Relaxed surfaces of Hg2O2F3H3 (P21)

Miller indices refer to the conventional cell with roughly a = 6.9 Å, b = 5.0 Å, c = 13.4 Å, beta = 98.2°. A slab's termination, or an adsorbate's site, needn't be the most stable one. Unless it was free, the lattice is the bulk crystal's, which may come from another functional.

A (001) slab (12 F, 12 H, 8 Hg and 8 O atoms), relaxed in r2SCAN+rVV10:
40
Lattice="5.0081 0 0 0 6.9338 0 0 0 26.5293" pbc="T T F"
F 4.294 1.008 7.007
F 4.332 4.469 7.012
H 4.954 0.369 7.285
H 4.972 5.127 7.297
F 0.702 6.214 8.052
O 1.505 2.731 8.333
H 0.59 2.743 8.748
Hg 2.525 1.047 8.928
Hg 2.536 4.444 8.892
H 4.376 6.235 8.964
O 3.52 6.223 9.469
F 4.266 2.772 9.563
O 1.08 0.733 11.233
F 1.765 4.237 11.258
H 1.966 0.72 11.722
Hg 0.059 2.499 11.84
Hg 0.013 5.959 11.823
H 3.104 4.217 11.904
F 3.309 0.78 12.37
O 3.979 4.238 12.414
O 1.475 2.696 14.115
F 0.804 6.153 14.16
H 0.6 2.717 14.626
Hg 2.518 0.975 14.707
Hg 2.563 4.435 14.689
H 4.47 6.214 14.807
F 4.269 2.697 15.272
O 3.584 6.2 15.296
F 1.762 4.162 16.966
O 1.016 0.711 17.061
H 1.872 0.699 17.566
Hg 0.032 2.489 17.637
Hg 0.021 5.887 17.602
H 3.094 4.191 17.781
O 4.009 4.203 18.196
F 3.206 0.72 18.477
H 2.468 1.806 19.232
H 2.45 6.565 19.245
F 1.827 2.464 19.517
F 1.79 5.926 19.522

A (001) slab (12 F, 12 H, 8 Hg and 8 O atoms), relaxed in r2SCAN+rVV10:
40
Lattice="5.0081 0 0 0 6.9338 0 0 0 25.7765" pbc="T T F"
O 1.513 4.536 7.076
F 0.72 1.054 7.279
H 0.586 4.547 7.491
H 4.456 1.111 7.714
Hg 2.448 2.812 7.673
Hg 2.473 6.287 7.691
O 3.5 1.116 8.161
F 4.275 4.565 8.177
O 0.989 2.691 10.016
F 1.744 6.132 9.972
Hg 0.003 0.945 10.538
H 1.843 2.686 10.538
Hg 0.002 4.462 10.564
H 3.078 6.18 10.748
O 4.016 6.19 11.113
F 3.116 2.716 11.389
H 2.543 1.556 12.137
H 2.54 3.866 12.132
F 1.993 0.811 12.42
F 1.995 4.613 12.423
F 4.498 1.157 13.356
F 4.499 4.288 13.353
H 0.039 0.412 13.64
H 0.036 5.035 13.645
F 0.612 6.185 14.388
O 1.512 2.711 14.663
H 0.574 2.721 15.029
Hg 2.507 1.022 15.238
Hg 2.506 4.439 15.212
H 4.347 6.215 15.239
F 4.248 2.769 15.804
O 3.493 6.21 15.761
O 0.996 0.851 17.615
F 1.771 4.336 17.599
H 1.952 0.856 18.062
Hg 4.977 2.614 18.085
Hg 4.952 6.089 18.104
H 3.09 4.354 18.285
F 3.224 0.914 18.498
O 4.017 4.365 18.701

A (001) slab (24 F, 24 H, 16 Hg and 16 O atoms), relaxed in r2SCAN+rVV10 with the first 44 atoms held:
80
Lattice="5.0081 0 0 0 6.9338 0 0 0 39.8546" pbc="T T F"
F 3.271 0.77 12.366
O 3.941 4.225 12.42
O 1.437 2.709 14.109
F 0.767 6.164 14.163
H 0.562 2.73 14.619
Hg 2.481 0.99 14.699
Hg 2.531 4.448 14.688
H 4.432 6.231 14.811
F 4.231 2.705 15.264
O 3.546 6.218 15.298
F 1.749 4.174 16.962
O 0.978 0.724 17.056
H 1.841 0.715 17.559
Hg 0.013 2.496 17.629
Hg 5.006 5.911 17.598
H 3.084 4.206 17.773
O 4.01 4.217 18.167
F 3.108 0.747 18.438
H 2.537 1.894 19.163
H 2.535 6.522 19.174
F 2.002 2.651 19.455
F 1.993 5.772 19.459
F 4.506 2.315 20.4
F 4.497 6.129 20.395
H 0.033 3.072 20.692
H 0.031 5.378 20.681
F 0.604 4.22 21.417
O 1.505 0.75 21.688
H 0.58 0.761 22.081
Hg 2.517 2.47 22.226
H 4.345 4.252 22.295
Hg 2.502 5.99 22.257
O 3.482 4.242 22.798
F 4.253 0.793 22.893
F 1.727 2.262 24.59
O 1.042 5.682 24.556
H 1.928 5.669 25.044
Hg 0.026 0.519 25.167
H 3.066 2.237 25.236
Hg 4.985 3.977 25.156
O 3.941 2.258 25.746
F 3.271 5.737 25.691
O 1.437 0.742 27.434
F 0.767 4.196 27.489
F 4.263 0.987 7.011
F 4.295 4.443 7.018
H 4.921 0.345 7.286
H 4.937 5.1 7.301
F 0.668 6.19 8.053
O 1.47 2.71 8.34
H 0.555 2.721 8.754
Hg 2.491 1.025 8.931
Hg 2.5 4.424 8.898
H 4.343 6.213 8.964
O 3.488 6.201 9.471
F 4.232 2.752 9.567
O 1.042 0.72 11.233
F 1.729 4.229 11.264
H 1.928 0.706 11.721
Hg 0.024 2.487 11.843
Hg 4.982 5.947 11.827
H 3.066 4.204 11.91
H 0.562 0.763 27.945
Hg 2.528 2.48 28.012
Hg 2.478 5.954 28.028
H 4.432 4.261 28.134
F 4.233 0.738 28.591
O 3.546 4.247 28.621
F 1.727 2.215 30.288
O 0.984 5.699 30.383
Hg 4.995 3.942 30.923
H 1.839 5.687 30.89
Hg 5.004 0.543 30.957
H 3.059 2.245 31.1
O 3.974 2.257 31.515
F 3.172 5.711 31.801
H 2.417 4.621 32.569
H 2.433 6.8 32.554
F 1.791 0.523 32.837
F 1.758 3.98 32.843
